Relaxed structures from a DFT study of a free-standing 0.44 nm diameter [111] nanowire of Ir (Fm-3m); 7 atoms per repeat

They can include metastable forms, forms that only their symmetry keeps from distorting, and reference structures, such as a clean host or a free molecule. Many lattices were held, and may come from another functional.

A wire (7 Ir atoms), relaxed in PBEsol:
7
Lattice="6.6725 0 0 0 14.1 0 0 -7.05 12.211" pbc="T F F"
Ir 2.206 3.096 4.781
Ir 4.594 4.162 4.889
Ir 2.63 5.162 6.039
Ir 4.2 2.054 6.122
Ir 6.531 3.06 6.302
Ir 2.093 2.992 7.218
Ir 4.47 4.149 7.386

A wire (7 Ir atoms), relaxed in PBEsol:
7
Lattice="6.6725 0 0 0 14.1 0 0 -7.05 12.211" pbc="T F F"
Ir 2.278 2.807 4.863
Ir 4.395 4.243 4.863
Ir 4.395 2.09 6.105
Ir 0 3.525 6.105
Ir 2.278 4.96 6.105
Ir 2.278 2.807 7.348
Ir 4.395 4.243 7.348

A wire (7 Ir atoms), relaxed in r2SCAN:
7
Lattice="6.6725 0 0 0 14.1 0 0 -7.05 12.211" pbc="T F F"
Ir 2.158 3.135 4.797
Ir 4.639 4.176 4.904
Ir 2.655 5.194 5.984
Ir 4.193 2.051 6.136
Ir 6.53 3.003 6.309
Ir 2.076 2.983 7.222
Ir 4.473 4.133 7.387

A wire (7 Ir atoms, spin-polarized), relaxed in r2SCAN:
7
Lattice="6.6725 0 0 0 14.1 0 0 -7.05 12.211" pbc="T F F"
Ir 4.338 4.254 4.757
Ir 2.176 2.942 4.859
Ir 4.382 2.109 6.057
Ir 2.383 5.082 6.172
Ir 6.665 3.148 6.288
Ir 2.271 2.858 7.339
Ir 4.508 4.283 7.267
